Relaxed surfaces of La3Ag (P4/mmm)

Miller indices refer to the conventional cell with roughly a = 3.8 Å, c = 9.1 Å. A slab's termination, or an adsorbate's site, needn't be the most stable one. Unless it was free, the lattice is the bulk crystal's, which may come from another functional.

A (102) slab (4 Ag and 12 La atoms, net moment 1.9 μB), relaxed in r2SCAN:
16
Lattice="3.8218 0 0 0 11.6803 0 0 0 24.738" pbc="T T F"
La 1.911 3.256 7.681
La 0 6.627 8.078
La 1.911 9.911 8.1
Ag 0 0.823 8.437
La 0 4.099 10.692
Ag 0 9.989 10.652
La 1.911 0.951 10.909
La 1.911 7.402 11.164
La 1.911 10.133 13.574
La 1.911 4.903 13.829
La 0 1.755 14.046
Ag 0 7.545 14.086
Ag 0 5.031 16.301
La 1.911 7.623 16.638
La 0 10.907 16.66
La 1.911 2.598 17.057

A (110) slab (4 Ag and 12 La atoms, net moment 0.5 μB), relaxed in r2SCAN:
16
Lattice="5.4048 0 0 0 8.8321 0 0 0 23.7472" pbc="T T F"
La 0 2.583 7.831
La 0 6.249 7.831
Ag 2.702 4.416 7.994
La 2.702 0 8.131
Ag 0 4.416 10.39
La 0 0 10.503
La 2.702 2.525 10.577
La 2.702 6.307 10.577
La 2.702 0 13.244
La 0 2.525 13.17
La 0 6.307 13.17
Ag 2.702 4.416 13.357
La 0 0 15.616
Ag 0 4.416 15.753
La 2.702 2.583 15.916
La 2.702 6.249 15.916

A (001) slab (2 Ag and 6 La atoms, net moment 1.5 μB), relaxed in r2SCAN with the first 3 atoms held:
8
Lattice="3.8218 0 0 0 3.8218 0 0 0 30.7688" pbc="T T F"
La 0 0 14.117
La 1.911 1.911 16.652
Ag 0 0 18.533
La 1.911 1.911 7.832
Ag 0 0 9.557
La 1.911 1.911 11.473
La 1.911 1.911 20.421
La 0 0 22.927

A (101) slab (6 Ag and 18 La atoms, net moment 2.4 μB), relaxed in r2SCAN:
24
Lattice="3.8218 0 0 0 19.247 0 0 0 26.1625" pbc="T T F"
Ag 0 4.299 8.108
La 1.911 1.707 8.94
La 1.911 11.092 9.028
La 0 7.857 9.367
La 0 17.716 9.672
La 1.911 14.625 10.402
La 1.911 4.971 10.49
Ag 0 2.481 11.443
Ag 0 12.199 11.361
La 1.911 9.596 12.192
La 1.911 19.232 12.313
La 0 6.588 13.081
La 0 16.211 13.081
La 1.911 13.191 13.85
La 1.911 3.58 13.971
Ag 0 10.695 14.719
Ag 0 0.977 14.801
La 1.911 8.204 15.673
La 1.911 17.798 15.761
La 0 14.707 16.49
La 0 5.319 16.796
La 1.911 2.084 17.134
La 1.911 11.469 17.222
Ag 0 8.877 18.054
